Relaxed structures from a DFT study of these cases:
- bis(tert-butylimido)bis(dimethylamido)molybdenum adsorbed on a full inhibitor layer of acetic acid (bound by AcOH → C2H3O2* + ½ H2; 5.6 per nm²) on bare TiN(100)
- the reaction Mo(NtBu)2(NMe2)2 → Mo(NtBu)2(NMe2)* + NMe2* (Mo(NtBu)2(NMe2)2 = bis(tert-butylimido)bis(dimethylamido)molybdenum) at a full inhibitor layer of acetic acid (bound by AcOH → C2H3O2* + ½ H2; 5.6 per nm²) on bare TiN(100)
- the reaction [C2H3O2]* + Mo(NtBu)2(NMe2)2 → NMe2* + [C2H3O2]Mo(NtBu)2(NMe2)* (Mo(NtBu)2(NMe2)2 = bis(tert-butylimido)bis(dimethylamido)molybdenum) at a full inhibitor layer of acetic acid (bound by AcOH → C2H3O2* + ½ H2; 5.6 per nm²) on bare TiN(100)
- bis(tert-butylimido)bis(dimethylamido)molybdenum adsorbed on a full inhibitor layer of acetic acid (bound by AcOH → C2H3O2* + ½ H2; 5.6 per nm²), less one molecule per cell, on bare TiN(100)
- the reaction Mo(NtBu)2(NMe2)2 → Mo(NtBu)2(NMe2)* + NMe2* (Mo(NtBu)2(NMe2)2 = bis(tert-butylimido)bis(dimethylamido)molybdenum) at a full inhibitor layer of acetic acid (bound by AcOH → C2H3O2* + ½ H2; 5.6 per nm²), less one molecule per cell, on bare TiN(100)
- the reaction [C2H3O2]* + Mo(NtBu)2(NMe2)2 → NMe2* + [C2H3O2]Mo(NtBu)2(NMe2)* (Mo(NtBu)2(NMe2)2 = bis(tert-butylimido)bis(dimethylamido)molybdenum) at a full inhibitor layer of acetic acid (bound by AcOH → C2H3O2* + ½ H2; 5.6 per nm²), less one molecule per cell, on bare TiN(100)

They can include metastable forms and reference structures, such as a clean host or a free molecule. Learned potentials proposed many of the starting structures, and made any amorphous part.

A slab (C30H57MoN84O18Ti80), relaxed in r2SCAN+rVV10 with the first 80 atoms held:
270
Lattice="13.3585 0 0 0 13.3585 0 0 0 30" pbc="T T F"
N 0 0 6
N 6.679 0 6
Ti 4.676 0.668 6
Ti 11.355 0.668 6
N 2.672 1.336 6
N 9.351 1.336 6
Ti 0.668 2.004 6
Ti 7.347 2.004 6
N 5.343 2.672 6
N 12.023 2.672 6
Ti 3.34 3.34 6
Ti 10.019 3.34 6
N 1.336 4.008 6
N 8.015 4.008 6
Ti 6.011 4.676 6
Ti 12.691 4.676 6
N 4.008 5.343 6
N 10.687 5.343 6
Ti 2.004 6.011 6
Ti 8.683 6.011 6
N 0 6.679 6
N 6.679 6.679 6
Ti 4.676 7.347 6
Ti 11.355 7.347 6
N 2.672 8.015 6
N 9.351 8.015 6
Ti 0.668 8.683 6
Ti 7.347 8.683 6
N 5.343 9.351 6
N 12.023 9.351 6
Ti 3.34 10.019 6
Ti 10.019 10.019 6
N 1.336 10.687 6
N 8.015 10.687 6
Ti 6.011 11.355 6
Ti 12.691 11.355 6
N 4.008 12.023 6
N 10.687 12.023 6
Ti 2.004 12.691 6
Ti 8.683 12.691 6
Ti 0 0 8.112
Ti 6.679 0 8.112
N 4.676 0.668 8.112
N 11.355 0.668 8.112
Ti 2.672 1.336 8.112
Ti 9.351 1.336 8.112
N 0.668 2.004 8.112
N 7.347 2.004 8.112
Ti 5.343 2.672 8.112
Ti 12.023 2.672 8.112
N 3.34 3.34 8.112
N 10.019 3.34 8.112
Ti 1.336 4.008 8.112
Ti 8.015 4.008 8.112
N 6.011 4.676 8.112
N 12.691 4.676 8.112
Ti 4.008 5.343 8.112
Ti 10.687 5.343 8.112
N 2.004 6.011 8.112
N 8.683 6.011 8.112
Ti 0 6.679 8.112
Ti 6.679 6.679 8.112
N 4.676 7.347 8.112
N 11.355 7.347 8.112
Ti 2.672 8.015 8.112
Ti 9.351 8.015 8.112
N 0.668 8.683 8.112
N 7.347 8.683 8.112
Ti 5.343 9.351 8.112
Ti 12.023 9.351 8.112
N 3.34 10.019 8.112
N 10.019 10.019 8.112
Ti 1.336 10.687 8.112
Ti 8.015 10.687 8.112
N 6.011 11.355 8.112
N 12.691 11.355 8.112
Ti 4.008 12.023 8.112
Ti 10.687 12.023 8.112
N 2.004 12.691 8.112
N 8.683 12.691 8.112
Ti 4.68 0.668 10.218
Ti 11.378 0.683 10.233
N 9.354 1.33 10.237
Ti 0.645 2.016 10.234
Ti 7.339 2.004 10.213
N 5.345 2.672 10.243
Ti 3.345 3.341 10.22
Ti 10.046 3.348 10.232
Ti 6.012 4.677 10.206
Ti 1.996 6.013 10.231
Ti 8.681 6 10.223
N 6.677 6.679 10.249
Ti 11.365 7.336 10.231
Ti 4.666 7.357 10.222
Ti 0.669 8.692 10.227
Ti 7.348 8.681 10.224
Ti 3.34 10.024 10.233
Ti 10.015 10.009 10.219
Ti 6.01 11.353 10.215
Ti 12.686 11.359 10.222
Ti 2.006 12.703 10.224
Ti 8.681 12.666 10.234
N 0.005 0.002 10.257
N 2.668 1.344 10.258
N 12.021 2.674 10.256
N 1.337 4.008 10.261
N 8.022 4 10.255
Ti 12.685 4.654 10.25
N 4.006 5.349 10.251
N 10.689 5.346 10.266
N 0.001 6.673 10.268
N 2.667 8.02 10.257
N 9.353 8.005 10.253
N 12.021 9.35 10.253
N 5.342 9.352 10.255
N 1.338 10.695 10.257
N 8.013 10.679 10.252
N 4.007 12.026 10.254
N 10.686 12.024 10.257
N 6.682 13.355 10.251
Ti 9.35 1.316 12.22
N 6.016 4.673 12.24
N 6.012 11.354 12.245
N 12.688 11.36 12.25
N 4.671 0.701 12.281
N 11.355 0.664 12.338
N 0.657 1.997 12.295
N 7.364 1.969 12.282
Ti 5.36 2.677 12.346
N 9.992 3.333 12.321
N 3.379 3.355 12.278
N 2.02 5.993 12.293
N 8.651 5.989 12.295
N 4.66 7.377 12.287
N 11.379 7.359 12.297
N 7.354 8.646 12.286
N 0.655 8.717 12.297
N 9.991 9.997 12.283
N 2.035 12.716 12.288
Ti 13.357 0.009 12.367
Ti 2.692 1.349 12.367
Ti 1.348 3.995 12.366
Ti 8.007 3.993 12.367
N 12.692 4.664 12.39
Ti 4.015 5.352 12.353
Ti 10.676 5.351 12.383
Ti 0.015 6.691 12.383
Ti 6.674 6.668 12.354
Ti 2.666 8.033 12.371
Ti 9.342 8 12.361
Ti 5.342 9.355 12.366
Ti 12.022 9.356 12.36
N 3.343 10.032 12.362
Ti 1.339 10.708 12.369
Ti 8.011 10.677 12.366
Ti 4.013 12.035 12.364
Ti 10.678 11.996 12.366
N 8.683 12.685 12.373
Ti 6.681 13.349 12.361
Ti 11.998 2.676 12.654
O 2.614 1.685 14.388
O 5.672 2.809 14.38
O 1.675 3.724 14.373
O 7.708 3.761 14.38
O 4.324 5.538 14.374
O 10.473 5.701 14.384
O 6.34 6.534 14.381
O 0.33 6.886 14.397
O 9.458 7.704 14.386
O 2.34 7.894 14.38
O 5.694 9.482 14.385
O 11.824 9.646 14.374
O 7.718 10.459 14.38
O 1.21 11.051 14.386
O 10.799 11.645 14.383
O 4.305 12.261 14.375
O 0.205 13.061 14.38
O 6.329 13.237 14.383
H 10.578 0.864 14.598
N 11.79 2.603 14.557
C 2.243 2.758 14.951
C 6.718 3.221 14.959
H 12.811 4.389 15.043
C 5.295 6.108 14.951
C 9.952 6.693 14.968
C 1.316 7.44 14.967
C 6.738 9.905 14.958
C 11.234 10.603 14.954
C 0.782 12.095 14.958
C 5.275 12.831 14.952
C 10.91 1.681 15.241
C 12.306 3.553 15.519
H 10.039 2.219 15.653
H 11.425 1.215 16.094
H 11.483 3.939 16.14
H 13.009 3.052 16.202
C 2.545 2.9 16.414
C 6.82 3.046 16.444
C 5.176 6.326 16.433
C 6.844 9.718 16.444
C 10.998 10.486 16.43
C 1.008 12.213 16.437
C 5.143 13.066 16.428
H 3.62 3.082 16.499
C 9.886 6.642 16.465
C 1.286 7.552 16.461
H 4.512 0.592 16.554
H 7.485 2.2 16.646
H 4.647 7.273 16.571
H 7.426 8.806 16.612
H 9.958 10.172 16.559
H 2.019 12.61 16.569
H 9.079 5.955 16.742
H 2.002 3.736 16.847
H 0.263 7.516 16.827
H 1.789 8.465 16.774
H 2.313 1.975 16.944
H 5.848 2.842 16.889
H 7.285 3.921 16.898
H 4.585 5.535 16.893
H 10.807 6.223 16.872
H 6.158 6.404 16.896
H 1.831 6.701 16.877
H 9.684 7.625 16.883
H 5.861 9.592 16.892
H 11.655 9.74 16.874
H 7.378 10.553 16.895
H 0.965 11.235 16.914
H 11.112 11.454 16.913
H 4.641 12.224 16.903
H 0.299 12.905 16.886
H 6.112 13.255 16.881
H 8.967 13.091 17.304
H 13.33 4.986 17.705
H 11.386 0.155 18.11
C 8.697 12.906 18.346
H 0.04 2.505 18.479
H 8.799 11.837 18.549
H 7.652 13.187 18.492
C 0.015 5.28 18.756
Mo 9.744 3.478 18.865
H 12.842 6.227 18.867
N 9.423 1.752 18.988
H 1.061 5.435 19.037
C 11.05 13.298 19.126
N 11.366 4.05 19.215
H 6.169 4.809 19.164
H 7.761 6.72 19.169
C 9.588 0.358 19.296
H 11.176 12.23 19.323
N 8.263 4.683 19.369
C 0.135 2.887 19.497
H 6.806 3.179 19.471
H 9.475 6.392 19.493
C 12.73 4.207 19.638
H 1.196 3.025 19.727
C 6.928 4.234 19.713
C 8.459 6.076 19.724
H 11.68 0.499 19.816
H 13.085 2.144 20.182
C 9.146 0.128 20.745
H 6.732 4.37 20.786
H 8.276 6.24 20.795
H 8.107 0.433 20.876
H 9.24 12.431 21.014
C 12.736 4.661 21.102
H 12.205 5.608 21.207
H 9.765 0.72 21.421
H 0.402 4.791 21.459
H 12.238 3.917 21.725

A slab (C30H57MoN84O18Ti80, net moment 1 μB), relaxed in r2SCAN+rVV10 with the first 80 atoms held:
270
Lattice="13.3585 0 0 0 13.3585 0 0 0 30" pbc="T T F"
N 0 0 6
N 6.679 0 6
Ti 4.676 0.668 6
Ti 11.355 0.668 6
N 2.672 1.336 6
N 9.351 1.336 6
Ti 0.668 2.004 6
Ti 7.347 2.004 6
N 5.343 2.672 6
N 12.023 2.672 6
Ti 3.34 3.34 6
Ti 10.019 3.34 6
N 1.336 4.008 6
N 8.015 4.008 6
Ti 6.011 4.676 6
Ti 12.691 4.676 6
N 4.008 5.343 6
N 10.687 5.343 6
Ti 2.004 6.011 6
Ti 8.683 6.011 6
N 0 6.679 6
N 6.679 6.679 6
Ti 4.676 7.347 6
Ti 11.355 7.347 6
N 2.672 8.015 6
N 9.351 8.015 6
Ti 0.668 8.683 6
Ti 7.347 8.683 6
N 5.343 9.351 6
N 12.023 9.351 6
Ti 3.34 10.019 6
Ti 10.019 10.019 6
N 1.336 10.687 6
N 8.015 10.687 6
Ti 6.011 11.355 6
Ti 12.691 11.355 6
N 4.008 12.023 6
N 10.687 12.023 6
Ti 2.004 12.691 6
Ti 8.683 12.691 6
Ti 0 0 8.112
Ti 6.679 0 8.112
N 4.676 0.668 8.112
N 11.355 0.668 8.112
Ti 2.672 1.336 8.112
Ti 9.351 1.336 8.112
N 0.668 2.004 8.112
N 7.347 2.004 8.112
Ti 5.343 2.672 8.112
Ti 12.023 2.672 8.112
N 3.34 3.34 8.112
N 10.019 3.34 8.112
Ti 1.336 4.008 8.112
Ti 8.015 4.008 8.112
N 6.011 4.676 8.112
N 12.691 4.676 8.112
Ti 4.008 5.343 8.112
Ti 10.687 5.343 8.112
N 2.004 6.011 8.112
N 8.683 6.011 8.112
Ti 0 6.679 8.112
Ti 6.679 6.679 8.112
N 4.676 7.347 8.112
N 11.355 7.347 8.112
Ti 2.672 8.015 8.112
Ti 9.351 8.015 8.112
N 0.668 8.683 8.112
N 7.347 8.683 8.112
Ti 5.343 9.351 8.112
Ti 12.023 9.351 8.112
N 3.34 10.019 8.112
N 10.019 10.019 8.112
Ti 1.336 10.687 8.112
Ti 8.015 10.687 8.112
N 6.011 11.355 8.112
N 12.691 11.355 8.112
Ti 4.008 12.023 8.112
Ti 10.687 12.023 8.112
N 2.004 12.691 8.112
N 8.683 12.691 8.112
Ti 4.681 0.669 10.22
Ti 11.377 0.679 10.237
N 9.354 1.329 10.236
Ti 0.649 2.014 10.232
Ti 7.338 2.002 10.215
N 5.345 2.672 10.246
Ti 3.347 3.342 10.221
Ti 10.043 3.348 10.23
Ti 6.012 4.677 10.206
Ti 12.686 4.656 10.248
Ti 1.998 6.013 10.229
Ti 8.68 6.001 10.221
N 6.676 6.68 10.25
Ti 11.364 7.337 10.228
Ti 4.665 7.357 10.222
Ti 0.669 8.691 10.226
Ti 7.346 8.683 10.224
Ti 3.34 10.023 10.233
Ti 10.014 10.012 10.22
Ti 6.011 11.354 10.216
Ti 12.686 11.359 10.221
Ti 2.005 12.703 10.224
Ti 8.68 12.666 10.238
N 0.005 0.002 10.258
N 2.67 1.344 10.259
N 12.021 2.673 10.261
N 1.338 4.008 10.26
N 8.021 4 10.253
N 4.007 5.349 10.25
N 10.689 5.345 10.264
N 0.001 6.674 10.264
N 2.667 8.019 10.259
N 9.352 8.006 10.252
N 12.021 9.349 10.25
N 5.341 9.352 10.255
N 1.338 10.694 10.256
N 8.013 10.68 10.254
N 4.006 12.025 10.253
N 10.685 12.024 10.261
N 6.682 13.355 10.255
Ti 9.349 1.316 12.218
N 6.017 4.673 12.24
N 6.011 11.355 12.247
N 12.688 11.359 12.249
N 4.671 0.702 12.286
N 11.356 0.661 12.348
N 0.658 1.997 12.291
N 7.365 1.969 12.287
N 9.993 3.333 12.315
N 3.38 3.356 12.281
N 2.02 5.993 12.291
N 8.65 5.991 12.292
N 4.659 7.377 12.287
N 11.377 7.358 12.293
N 7.352 8.647 12.286
N 0.656 8.715 12.298
N 9.99 9.998 12.286
N 2.035 12.716 12.285
Ti -0.001 0.004 12.37
Ti 2.693 1.351 12.367
Ti 5.365 2.679 12.352
Ti 1.352 3.997 12.364
Ti 8.01 3.996 12.36
N 12.693 4.668 12.384
Ti 4.015 5.351 12.352
Ti 10.674 5.354 12.376
Ti 0.011 6.687 12.376
Ti 6.674 6.667 12.355
Ti 2.66 8.033 12.377
Ti 9.34 8.003 12.356
Ti 5.342 9.354 12.366
Ti 12.024 9.352 12.353
N 3.341 10.029 12.362
Ti 1.338 10.705 12.367
Ti 8.01 10.678 12.369
Ti 4.01 12.032 12.361
Ti 10.68 11.992 12.374
N 8.683 12.684 12.38
Ti 6.676 13.348 12.368
Ti 12.012 2.681 12.609
O 2.608 1.686 14.394
O 5.693 2.827 14.396
O 1.664 3.723 14.373
O 7.729 3.781 14.373
O 4.316 5.546 14.373
O 10.454 5.706 14.376
O 6.33 6.543 14.383
O 0.323 6.851 14.392
O 9.449 7.714 14.387
O 2.33 7.864 14.397
O 5.687 9.49 14.384
O 11.84 9.629 14.358
O 7.71 10.471 14.385
O 1.222 11.051 14.376
O 10.819 11.629 14.41
O 4.285 12.255 14.37
O 0.217 13.06 14.384
O 6.307 13.236 14.408
N 11.821 2.658 14.54
H 10.618 0.916 14.577
C 5.272 6.143 14.947
C 2.219 2.753 14.956
C 6.737 3.256 14.963
H 12.825 4.455 15.011
C 9.94 6.699 14.961
C 1.326 7.358 14.974
C 6.724 9.927 14.96
C 11.265 10.58 14.962
C 0.827 12.105 14.951
C 5.242 12.836 14.96
C 10.938 1.753 15.201
C 12.285 3.646 15.493
H 10.068 2.262 15.641
H 11.509 1.245 16.049
H 11.434 4.07 16.042
H 12.941 3.167 16.237
C 2.47 2.88 16.431
C 5.109 6.433 16.411
C 11.085 10.436 16.443
C 1.136 12.259 16.408
C 5.059 13.089 16.428
H 8.106 0.006 16.529
H 4.444 0.63 16.517
C 6.847 3.144 16.455
C 9.915 6.651 16.462
C 1.333 7.322 16.475
H 4.526 7.356 16.48
C 6.809 9.77 16.451
H 2.007 12.918 16.473
H 9.795 12.926 16.527
H 3.551 2.954 16.577
H 7.398 8.87 16.648
H 10.017 10.313 16.638
H 7.745 2.57 16.703
H 1.986 3.768 16.83
H 9.365 5.76 16.775
H 1.789 6.377 16.783
H 10.938 6.543 16.829
H 11.626 9.568 16.811
H 5.968 2.671 16.885
H 6.983 4.14 16.881
H 4.547 5.639 16.902
H 6.072 6.591 16.892
H 0.316 7.35 16.862
H 9.461 7.546 16.881
H 1.928 8.141 16.876
H 5.82 9.644 16.888
H 7.328 10.619 16.893
H 1.39 11.3 16.854
H 4.516 12.265 16.889
H 0.311 12.739 16.938
H 6.008 13.261 16.929
H 2.115 1.99 16.954
H 11.411 11.336 16.968
C 8.963 13.18 17.193
H 8.746 12.291 17.808
N 9.268 0.982 18.007
H 12.629 5.039 18.106
Mo 11.232 1.216 18.235
H 7.274 1.319 18.6
H 13.124 10.779 18.737
H 0.55 4.102 18.887
C 8.279 1.218 19.033
N 11.593 2.768 18.961
N 11.968 13.195 19.047
C 13.017 4.704 19.069
H 10.293 5.075 19.126
H 1.256 12.761 19.283
H 11.563 10.599 19.549
H 8.511 2.136 19.573
H 13.295 5.579 19.662
C 12.593 10.936 19.677
H 8.237 0.39 19.76
C 11.961 3.869 19.807
C 10.713 4.722 20.07
C 12.622 12.419 20.069
C 0.716 12.885 20.224
H 13.069 10.328 20.449
H 0.742 0.582 20.497
H 9.955 4.128 20.584
H 10.959 5.587 20.69
H 0.056 2.74 20.945
H 1.228 12.308 20.997
C 12.53 3.351 21.129
H 10.823 12.314 21.27
C 11.864 12.618 21.386
H 11.787 2.738 21.644
H 11.886 0.311 21.675
H 12.808 4.183 21.779
H 12.318 12.023 22.182

A slab (C30H57MoN84O18Ti80), relaxed in r2SCAN+rVV10 with the first 80 atoms held:
270
Lattice="13.3585 0 0 0 13.3585 0 0 0 30" pbc="T T F"
N 0 0 6
N 6.679 0 6
Ti 4.676 0.668 6
Ti 11.355 0.668 6
N 2.672 1.336 6
N 9.351 1.336 6
Ti 0.668 2.004 6
Ti 7.347 2.004 6
N 5.343 2.672 6
N 12.023 2.672 6
Ti 3.34 3.34 6
Ti 10.019 3.34 6
N 1.336 4.008 6
N 8.015 4.008 6
Ti 6.011 4.676 6
Ti 12.691 4.676 6
N 4.008 5.343 6
N 10.687 5.343 6
Ti 2.004 6.011 6
Ti 8.683 6.011 6
N 0 6.679 6
N 6.679 6.679 6
Ti 4.676 7.347 6
Ti 11.355 7.347 6
N 2.672 8.015 6
N 9.351 8.015 6
Ti 0.668 8.683 6
Ti 7.347 8.683 6
N 5.343 9.351 6
N 12.023 9.351 6
Ti 3.34 10.019 6
Ti 10.019 10.019 6
N 1.336 10.687 6
N 8.015 10.687 6
Ti 6.011 11.355 6
Ti 12.691 11.355 6
N 4.008 12.023 6
N 10.687 12.023 6
Ti 2.004 12.691 6
Ti 8.683 12.691 6
Ti 0 0 8.112
Ti 6.679 0 8.112
N 4.676 0.668 8.112
N 11.355 0.668 8.112
Ti 2.672 1.336 8.112
Ti 9.351 1.336 8.112
N 0.668 2.004 8.112
N 7.347 2.004 8.112
Ti 5.343 2.672 8.112
Ti 12.023 2.672 8.112
N 3.34 3.34 8.112
N 10.019 3.34 8.112
Ti 1.336 4.008 8.112
Ti 8.015 4.008 8.112
N 6.011 4.676 8.112
N 12.691 4.676 8.112
Ti 4.008 5.343 8.112
Ti 10.687 5.343 8.112
N 2.004 6.011 8.112
N 8.683 6.011 8.112
Ti 0 6.679 8.112
Ti 6.679 6.679 8.112
N 4.676 7.347 8.112
N 11.355 7.347 8.112
Ti 2.672 8.015 8.112
Ti 9.351 8.015 8.112
N 0.668 8.683 8.112
N 7.347 8.683 8.112
Ti 5.343 9.351 8.112
Ti 12.023 9.351 8.112
N 3.34 10.019 8.112
N 10.019 10.019 8.112
Ti 1.336 10.687 8.112
Ti 8.015 10.687 8.112
N 6.011 11.355 8.112
N 12.691 11.355 8.112
Ti 4.008 12.023 8.112
Ti 10.687 12.023 8.112
N 2.004 12.691 8.112
N 8.683 12.691 8.112
N 0.006 0.001 10.237
Ti 4.678 0.67 10.222
Ti 11.361 0.683 10.229
N 9.351 1.332 10.239
Ti 0.653 2.028 10.223
Ti 7.341 2.004 10.215
N 5.346 2.672 10.247
Ti 3.348 3.341 10.224
Ti 10.046 3.349 10.232
Ti 6.013 4.677 10.208
Ti 12.68 4.655 10.246
N 4.006 5.349 10.25
Ti 1.996 6.011 10.228
Ti 8.68 5.999 10.222
N 6.676 6.68 10.25
Ti 11.364 7.34 10.229
Ti 4.663 7.359 10.225
Ti 0.673 8.696 10.235
Ti 7.345 8.681 10.224
N 12.022 9.346 10.249
Ti 3.34 10.024 10.241
Ti 10.015 10.01 10.221
Ti 12.679 11.345 10.218
Ti 6 11.356 10.221
Ti 2.022 12.692 10.245
Ti 8.681 12.664 10.234
N 2.67 1.342 10.259
N 12.022 2.672 10.256
N 1.338 4.013 10.256
N 8.022 4.001 10.253
N 10.689 5.346 10.262
N 0 6.675 10.261
N 2.667 8.02 10.262
N 9.35 8.006 10.251
N 5.34 9.353 10.256
N 1.338 10.695 10.258
N 8.01 10.68 10.253
N 4.008 12.026 10.261
N 10.685 12.022 10.258
N 6.683 13.356 10.25
Ti -0.001 0.005 12.223
Ti 9.357 1.32 12.223
N 6.018 4.673 12.246
N 4.671 0.702 12.287
N 11.352 0.655 12.336
N 0.665 1.991 12.276
N 7.369 1.973 12.289
Ti 5.365 2.677 12.348
N 10.014 3.329 12.347
N 3.379 3.362 12.278
Ti 4.018 5.351 12.345
N 2.017 5.996 12.29
N 8.649 5.99 12.286
Ti 6.673 6.668 12.35
N 4.658 7.376 12.291
N 11.374 7.356 12.295
Ti 9.344 8 12.35
N 7.35 8.648 12.288
N 0.653 8.705 12.304
Ti 12.035 9.357 12.347
N 9.989 9.995 12.28
N 6.012 11.355 12.253
N 12.696 11.378 12.272
Ti 2.683 1.351 12.369
Ti 1.34 4.003 12.356
Ti 8.006 3.993 12.351
N 12.687 4.666 12.382
Ti 10.68 5.346 12.369
Ti 0.007 6.69 12.369
Ti 2.651 8.027 12.375
Ti 5.339 9.355 12.361
N 3.344 10.029 12.363
Ti 1.342 10.716 12.359
Ti 8.003 10.675 12.359
Ti 4.011 12.044 12.373
Ti 10.677 11.996 12.366
N 2.006 12.723 12.367
N 8.684 12.684 12.37
Ti 6.687 13.351 12.352
Ti 12.021 2.654 12.611
O 2.665 1.755 14.405
O 5.693 2.838 14.405
O 1.67 3.773 14.379
O 7.73 3.796 14.39
O 4.309 5.563 14.384
O 10.413 5.674 14.38
O 6.326 6.559 14.395
O 0.305 6.823 14.386
O 9.391 7.674 14.395
O 2.309 7.851 14.432
O 5.668 9.495 14.404
O 11.819 9.597 14.357
O 7.701 10.462 14.393
O 1.25 10.839 14.433
O 10.756 11.579 14.4
O 4.34 12.269 14.415
O 6.366 13.249 14.383
N 12.207 2.408 14.522
H 12.173 0.292 14.656
H 0.426 1.032 14.894
C 2.348 2.865 14.931
C 5.245 6.2 14.943
C 11.094 10.473 14.911
C 6.723 3.298 14.97
H 12.293 4.455 15.016
C 9.807 6.619 14.954
C 1.301 7.324 14.981
C 6.71 9.933 14.969
C 5.327 12.83 14.967
C 12.702 1.159 15.067
C 12.223 3.482 15.497
C 1.184 11.054 15.638
H 10.239 1.138 15.939
H 9.646 9.497 16.015
H 3.158 10.32 15.976
H 9.411 12.942 16.049
H 11.305 3.479 16.105
H 12.555 1.112 16.156
H 13.083 3.384 16.175
H 3.883 3.528 16.169
C 10.526 10.103 16.244
O 0.109 11.582 16.168
C 2.869 3.143 16.309
H 4.603 7.624 16.326
C 9.507 6.433 16.417
C 5.028 6.616 16.372
C 9.561 0.541 16.55
C 6.749 3.291 16.479
H 8.564 5.879 16.47
C 1.232 7.301 16.486
C 6.794 9.793 16.466
C 5.253 13.049 16.454
H 4.621 0.568 16.614
H 8.6 1.06 16.597
C 2.322 10.714 16.551
H 7.286 8.839 16.676
H 7.771 3.383 16.841
H 2.268 3.898 16.812
H 6.176 4.15 16.839
H 0.906 6.313 16.813
H 0.468 8.019 16.802
H 11.232 9.487 16.801
H 10.226 10.98 16.808
H 2.927 2.228 16.895
H 6.275 2.389 16.865
H 10.282 5.833 16.892
H 4.314 5.961 16.868
H 5.97 6.667 16.917
H 9.383 7.389 16.924
H 2.188 7.56 16.933
H 5.801 9.771 16.913
H 7.397 10.594 16.89
H 6.243 13.239 16.865
H 4.787 12.2 16.95
H 2.614 11.616 17.095
H 1.986 9.981 17.291
N 11.298 12.891 17.938
C 10.108 0.354 17.974
H 11.191 2.227 18.024
Mo 12.859 12.118 18.004
H 0.942 2.241 18.133
H 3.11 0.769 18.424
H 8.801 12.02 18.38
C 10.427 1.71 18.605
H 9.529 2.333 18.624
C 9.069 12.977 18.832
N 0.734 13.051 18.824
H 8.164 0.226 18.907
H 10.543 10.397 19.028
N 12.633 10.547 19.142
C 0.789 2.097 19.202
H 13.08 2.17 19.406
H 11.381 8.875 19.379
C 2.837 0.651 19.473
C 1.315 0.728 19.638
H 10.785 1.581 19.629
C 11.377 9.957 19.566
H 1.32 10.503 19.623
H 1.305 2.897 19.741
H 0.5 8.932 19.701
H 9.456 12.797 19.837
H 3.207 13.04 19.812
C 0.391 10.007 19.898
H 3.328 1.437 20.052
H 11.226 10.107 20.643
H 0.23 10.136 20.977
C 0.934 0.457 21.099
H 13.207 0.462 21.21
H 1.312 12.842 21.417
H 1.359 1.226 21.749
